Relaxed structures from a DFT study of these cases:
- HfCl4 adsorbed on a full inhibitor layer of HCOOH (bound by HCOOH + OH* → CHO2* + H2O; 4.1 per nm²) on amorphous SiO2 with 4.1 OH per nm²
- the reaction [CHO2]* + HfCl4 → Cl* + [CHO2]HfCl3 at a full inhibitor layer of HCOOH (bound by HCOOH + OH* → CHO2* + H2O; 4.1 per nm²) on amorphous SiO2 with 4.1 OH per nm²
- HfCl4 adsorbed on a full inhibitor layer of HCOOH (bound by HCOOH + OH* → CHO2* + H2O; 4.1 per nm²), less one molecule per cell, on amorphous SiO2 with 4.1 OH per nm²
- the reaction O-H* + HfCl4 → O-HfCl3* + HCl at a full inhibitor layer of HCOOH (bound by HCOOH + OH* → CHO2* + H2O; 4.1 per nm²), less one molecule per cell, on amorphous SiO2 with 4.1 OH per nm²
- the reaction [CHO2]* + HfCl4 → Cl* + [CHO2]HfCl3 at a full inhibitor layer of HCOOH (bound by HCOOH + OH* → CHO2* + H2O; 4.1 per nm²), less one molecule per cell, on amorphous SiO2 with 4.1 OH per nm²

They can include metastable forms and reference structures, such as a clean host or a free molecule. Learned potentials proposed many of the starting structures, and made any amorphous part.

A slab (C5Cl3H11HfO65Si29), relaxed in r2SCAN+rVV10 with the first 34 atoms held:
114
Lattice="12.0481 0 0 -0.1842 12.0409 0 0 0 27.5" pbc="T T F"
H 6.495 8.504 6
H 1.397 2.37 6.221
H 5.891 4.253 6.189
H 11.44 11.547 6.235
O 0.269 11.591 6.618
O 0.771 2.226 6.933
O 8.161 3.645 7.092
H 10.633 4.226 7.212
Si 6.606 3.958 7.436
Si 6.571 8.685 7.449
Si 0.771 0.764 7.654
O 7.192 10.182 7.743
H 2.94 4.14 7.884
Si 9.444 3.98 8.027
O 5.941 2.668 8.148
O 7.549 7.546 8.092
O 5.076 8.57 8.086
O 2.237 0.405 8.21
O 6.488 5.182 8.481
O 9.145 0.083 8.704
O 11.695 0.874 8.784
O 9.067 5.368 8.81
O 3.884 10.753 8.875
O 9.703 2.679 8.951
Si 7.654 6.183 8.968
Si 7.948 10.878 9
Si 3.326 0.06 9.347
Si 10.2 1.178 9.301
Si 4.285 9.267 9.312
O 8.806 9.659 9.647
O 2.968 8.441 9.835
O 6.863 11.426 10.101
O 5.329 9.28 10.562
O 2.308 11.819 10.685
Si 3.009 4.303 9.329
O 2.99 5.897 9.465
O 4.472 1.17 9.664
Si 5.358 2.526 9.663
O 4.383 3.761 9.982
O 1.814 3.585 10.155
O 7.351 6.389 10.549
Si 2.837 7.025 10.582
O 6.537 2.672 10.787
O 10.327 1.082 10.902
Si 9.194 9.464 11.22
O 1.399 6.787 11.299
O 11.743 3.266 11.534
O 10.691 9.958 11.493
O 4.121 7.036 11.582
Si 1.31 3.306 11.671
O 8.997 7.954 11.741
Si 7.112 11.495 11.707
O 9.075 3.186 11.752
Si 10.474 2.355 11.901
Si 4.96 8.398 11.915
Si 7.622 2.491 11.972
Si 7.663 7.058 11.984
Si 1.992 0.28 12.133
O 7.894 0.903 12.062
O 8.205 10.394 12.092
O 1.953 1.912 12.223
O 0.306 11.791 12.286
O 6.416 7.989 12.452
O 1.688 4.565 12.65
O 5.874 11.29 12.735
Si 1.172 6.11 12.764
Si 11.455 10.564 12.779
O 4.01 9.256 12.896
O 7.924 6.024 13.211
O 2.744 11.591 13.229
O 0.299 9.336 13.32
O 10.771 1.784 13.378
O 11.696 6.116 13.363
O 7.188 2.903 13.492
O 1.942 7.155 13.746
O 10.399 11.195 13.87
Si 3.346 10.281 13.965
Si 10.276 0.657 14.401
Si 1.173 8.458 14.372
Si 5.87 11.419 14.366
O 8.726 0.963 14.712
Si 7.4 1.887 14.733
O 6.122 0.923 14.792
Si 8.145 6.45 14.774
Si 11.232 6.562 14.87
O 5.277 6.759 14.906
O 9.686 6.943 14.914
O 2.303 9.471 14.907
O 7.139 10.541 14.932
O 4.52 10.79 14.946
O 7.259 7.817 15.086
C 5.923 7.72 15.225
O 0.995 0.176 15.288
O 10.108 3.809 15.299
O 0.081 7.818 15.392
H 5.503 8.635 15.652
O 10.984 0.843 15.9
O 11.61 5.349 15.944
C 10.981 4.184 16.042
O 7.796 5.437 15.965
C 0.222 0.531 16.133
O 7.435 2.734 16.149
C 7.706 10.599 16.155
H 8.403 9.764 16.291
H 11.355 3.603 16.895
O 7.485 11.454 16.966
C 8.281 2.532 17.127
H 0.469 0.646 17.196
H 8.785 1.563 17.17
Hf 7.596 5.464 17.904
O 8.476 3.39 17.972
Cl 6.728 7.636 18.223
Cl 5.743 4.341 18.814
Cl 9.68 5.943 18.881

A slab (C5H12O65Si29), relaxed in r2SCAN+rVV10 with the first 34 atoms held:
111
Lattice="12.0481 0 0 -0.1842 12.0409 0 0 0 25" pbc="T T F"
H 6.495 8.504 6
H 1.397 2.37 6.221
H 5.891 4.253 6.189
H 11.44 11.547 6.235
O 0.269 11.591 6.618
O 0.771 2.226 6.933
O 8.161 3.645 7.092
H 10.633 4.226 7.212
Si 6.606 3.958 7.436
Si 6.571 8.685 7.449
Si 0.771 0.764 7.654
O 7.192 10.182 7.744
H 2.94 4.14 7.884
Si 9.444 3.98 8.027
O 5.941 2.668 8.148
O 7.549 7.546 8.092
O 5.076 8.57 8.086
O 2.237 0.405 8.21
O 6.488 5.182 8.481
O 9.145 0.083 8.704
O 11.695 0.874 8.784
O 9.067 5.368 8.81
O 3.884 10.753 8.875
O 9.703 2.679 8.951
Si 7.654 6.183 8.968
Si 7.948 10.878 9.001
Si 3.326 0.06 9.347
Si 10.2 1.178 9.301
Si 4.285 9.267 9.312
O 8.806 9.659 9.647
O 2.968 8.441 9.835
O 6.863 11.426 10.101
O 5.329 9.28 10.562
O 2.308 11.819 10.685
Si 3.011 4.298 9.33
O 3.019 5.895 9.456
O 4.471 1.163 9.657
Si 5.355 2.515 9.657
O 4.378 3.746 9.989
O 1.802 3.608 10.161
O 7.303 6.455 10.515
Si 2.857 7.021 10.569
O 6.536 2.63 10.772
O 10.333 1.099 10.906
Si 9.188 9.479 11.221
O 1.406 6.789 11.266
O 11.725 3.282 11.544
O 10.664 10.012 11.522
O 4.132 7.03 11.581
Si 1.294 3.31 11.673
O 9.008 7.962 11.732
Si 7.098 11.488 11.711
O 9.034 3.179 11.763
Si 10.449 2.372 11.912
Si 4.977 8.393 11.924
Si 7.595 2.452 11.977
Si 7.674 7.069 11.953
Si 1.994 0.28 12.139
O 7.923 0.875 12.072
O 8.16 10.358 12.093
O 1.95 1.919 12.215
O 0.306 11.804 12.314
O 6.409 7.929 12.524
O 1.675 4.579 12.653
Si 1.161 6.128 12.726
O 5.855 11.304 12.735
Si 11.407 10.621 12.823
O 4.006 9.239 12.894
O 8.019 5.898 13.003
O 2.757 11.584 13.223
O 11.684 6.149 13.317
O 10.732 1.846 13.407
O 0.203 9.362 13.387
O 7.046 2.841 13.457
O 1.912 7.18 13.721
O 10.344 11.276 13.889
Si 3.353 10.272 13.965
Si 1.138 8.479 14.37
Si 5.889 11.36 14.376
Si 10.24 0.736 14.458
H 5.799 5.014 14.519
Si 8.513 5.718 14.528
O 9.134 4.228 14.671
O 8.708 1.091 14.816
Si 7.33 1.947 14.796
O 7.155 10.401 14.837
O 6.165 0.834 14.877
Si 11.267 6.521 14.858
O 9.684 6.783 14.93
O 2.279 9.479 14.89
O 4.529 10.747 14.952
O 0.995 0.282 15.251
C 5.948 5.772 15.305
H 9.784 4.103 15.375
O 0.087 7.78 15.411
O 7.255 6.085 15.513
O 11.559 5.194 15.805
O 10.999 0.941 15.914
O 5.066 6.281 15.92
C 0.259 0.695 16.106
O 7.156 2.925 16.091
H 1.542 5.384 16.14
C 7.641 10.343 16.095
C 0.703 4.672 16.202
H 8.39 9.544 16.177
O 0.794 3.55 16.587
O 7.308 11.069 16.986
H 0.554 0.915 17.136
C 6.843 2.54 17.372
H 6.726 1.451 17.483
O 6.726 3.341 18.239

A slab (C5Cl4H12HfO65Si29), relaxed in r2SCAN+rVV10 with the first 34 atoms held:
116
Lattice="12.0481 0 0 -0.1842 12.0409 0 0 0 27.5" pbc="T T F"
H 6.495 8.504 6
H 1.397 2.37 6.221
H 5.891 4.253 6.189
H 11.44 11.547 6.235
O 0.269 11.591 6.618
O 0.771 2.226 6.933
O 8.161 3.645 7.092
H 10.633 4.226 7.212
Si 6.606 3.958 7.436
Si 6.571 8.685 7.449
Si 0.771 0.764 7.654
O 7.192 10.182 7.743
H 2.94 4.14 7.884
Si 9.444 3.98 8.027
O 5.941 2.668 8.148
O 7.549 7.546 8.092
O 5.076 8.57 8.086
O 2.237 0.405 8.21
O 6.488 5.182 8.481
O 9.145 0.083 8.704
O 11.695 0.874 8.784
O 9.067 5.368 8.81
O 3.884 10.753 8.875
O 9.703 2.679 8.951
Si 7.654 6.183 8.968
Si 7.948 10.878 9
Si 3.326 0.06 9.347
Si 10.2 1.178 9.301
Si 4.285 9.267 9.312
O 8.806 9.659 9.647
O 2.968 8.441 9.835
O 6.863 11.426 10.101
O 5.329 9.28 10.562
O 2.308 11.819 10.685
Si 3.009 4.294 9.329
O 3.023 5.89 9.447
O 4.473 1.161 9.658
Si 5.355 2.515 9.657
O 4.376 3.742 9.99
O 1.8 3.6 10.16
O 7.309 6.45 10.518
Si 2.862 7.018 10.559
O 6.537 2.63 10.771
O 10.32 1.091 10.908
O 1.405 6.792 11.239
Si 9.192 9.473 11.22
O 11.725 3.262 11.549
O 10.67 10.004 11.517
O 4.135 7.025 11.572
Si 1.294 3.305 11.674
O 9.004 7.959 11.736
Si 7.098 11.48 11.709
O 9.032 3.171 11.775
Si 10.445 2.358 11.921
Si 4.975 8.389 11.921
Si 7.587 2.456 11.982
Si 7.669 7.064 11.961
Si 1.99 0.277 12.138
O 7.894 0.873 12.099
O 8.174 10.365 12.091
O 1.955 1.917 12.223
O 0.298 11.808 12.313
O 6.41 7.939 12.518
O 1.665 4.586 12.638
Si 1.151 6.136 12.697
O 5.85 11.257 12.719
Si 11.397 10.625 12.822
O 3.99 9.229 12.885
O 8.011 5.898 13.018
O 2.75 11.581 13.229
O 11.667 6.168 13.264
O 10.716 1.843 13.422
O 0.193 9.373 13.398
O 7.041 2.856 13.464
O 1.899 7.181 13.702
O 10.312 11.279 13.87
Si 3.339 10.257 13.963
Si 1.123 8.47 14.369
Si 5.885 11.325 14.355
Si 10.234 0.729 14.474
Si 8.449 5.725 14.562
O 6.16 0.81 14.823
Si 7.315 1.935 14.772
O 8.999 4.21 14.793
Si 11.255 6.501 14.817
O 7.157 10.387 14.838
O 8.708 1.121 14.858
O 9.675 6.752 14.918
O 2.274 9.459 14.891
O 4.526 10.724 14.944
O 0.961 0.145 15.257
H 3.135 2.022 15.269
H 9.8 4.141 15.333
O 0.068 7.753 15.392
H 1.58 5.046 15.622
O 0.682 3.228 15.665
C 0.678 4.421 15.655
O 11.558 5.123 15.685
Cl 6.891 6.186 15.746
O 10.992 0.868 15.935
C 0.249 0.592 16.116
O 6.973 2.813 16.136
C 7.7 10.386 16.073
C 3.38 2.53 16.209
O 3.833 3.714 16.206
H 8.454 9.594 16.155
O 7.41 11.153 16.946
H 0.569 0.818 17.137
O 3.224 1.93 17.313
C 6.746 2.277 17.32
H 7.418 1.469 17.631
O 5.852 2.66 18.043
Hf 3.905 3.706 18.446
Cl 1.785 4.735 18.514
Cl 5.239 5.613 18.739
Cl 3.829 2.598 20.493

A slab (C4ClH11O63Si29), relaxed in r2SCAN+rVV10 with the first 34 atoms held:
108
Lattice="12.0481 0 0 -0.1842 12.0409 0 0 0 27.5" pbc="T T F"
H 6.495 8.504 6
H 1.397 2.37 6.221
H 5.891 4.253 6.189
H 11.44 11.547 6.235
O 0.269 11.591 6.618
O 0.771 2.226 6.933
O 8.161 3.645 7.092
H 10.633 4.226 7.212
Si 6.606 3.958 7.436
Si 6.571 8.685 7.449
Si 0.771 0.764 7.654
O 7.192 10.182 7.743
H 2.94 4.14 7.884
Si 9.444 3.98 8.027
O 5.941 2.668 8.148
O 7.549 7.546 8.092
O 5.076 8.57 8.086
O 2.237 0.405 8.21
O 6.488 5.182 8.481
O 9.145 0.083 8.704
O 11.695 0.874 8.784
O 9.067 5.368 8.81
O 3.884 10.753 8.875
O 9.703 2.679 8.951
Si 7.654 6.183 8.968
Si 7.948 10.878 9
Si 3.326 0.06 9.347
Si 10.2 1.178 9.301
Si 4.285 9.267 9.312
O 8.806 9.659 9.647
O 2.968 8.441 9.835
O 6.863 11.426 10.101
O 5.329 9.28 10.562
O 2.308 11.819 10.685
Si 3.01 4.296 9.329
O 3.011 5.892 9.458
O 4.471 1.164 9.658
Si 5.358 2.516 9.66
O 4.378 3.746 9.988
O 1.801 3.601 10.158
O 7.306 6.452 10.518
Si 2.857 7.022 10.569
O 6.534 2.633 10.78
O 10.334 1.099 10.905
Si 9.191 9.475 11.22
O 1.409 6.792 11.274
O 11.726 3.28 11.549
O 10.671 10 11.514
O 4.134 7.029 11.579
Si 1.295 3.306 11.671
O 9.006 7.959 11.732
Si 7.102 11.487 11.71
O 9.035 3.177 11.776
Si 10.449 2.368 11.916
Si 4.976 8.393 11.921
Si 7.593 2.451 11.988
Si 7.668 7.071 11.957
Si 1.996 0.278 12.138
O 7.925 0.873 12.066
O 8.169 10.361 12.092
O 1.95 1.915 12.216
O 0.309 11.797 12.313
O 6.411 7.945 12.518
O 1.684 4.572 12.65
Si 1.169 6.119 12.73
O 5.86 11.298 12.736
Si 11.416 10.607 12.813
O 3.999 9.237 12.888
O 8.002 5.912 13.022
O 2.757 11.585 13.228
O 11.696 6.133 13.326
O 10.739 1.831 13.407
O 0.223 9.348 13.366
O 7.054 2.823 13.475
O 1.924 7.165 13.732
O 10.356 11.254 13.885
Si 3.352 10.27 13.962
Si 10.247 0.713 14.45
Si 1.144 8.47 14.364
Si 5.893 11.349 14.376
Si 8.484 5.752 14.551
O 9.107 4.262 14.696
O 8.712 1.054 14.798
Si 7.341 1.924 14.806
O 7.164 10.393 14.833
O 6.166 0.82 14.888
Si 11.257 6.525 14.855
O 9.681 6.818 14.901
O 2.285 9.469 14.891
O 4.533 10.731 14.95
O 0.994 0.215 15.286
O 0.088 7.781 15.405
H 9.63 4.103 15.491
O 11.519 5.217 15.837
Cl 6.951 6.169 15.794
O 11.001 0.921 15.909
H 1.529 5.274 15.965
C 0.253 0.659 16.12
O 7.235 2.855 16.14
C 7.649 10.338 16.091
C 0.652 4.635 16.157
H 8.442 9.581 16.158
O 0.708 3.537 16.616
O 7.272 11.024 16.996
H 0.539 0.898 17.149
H 6.444 1.433 17.418
C 6.788 2.477 17.378
O 6.795 3.236 18.292
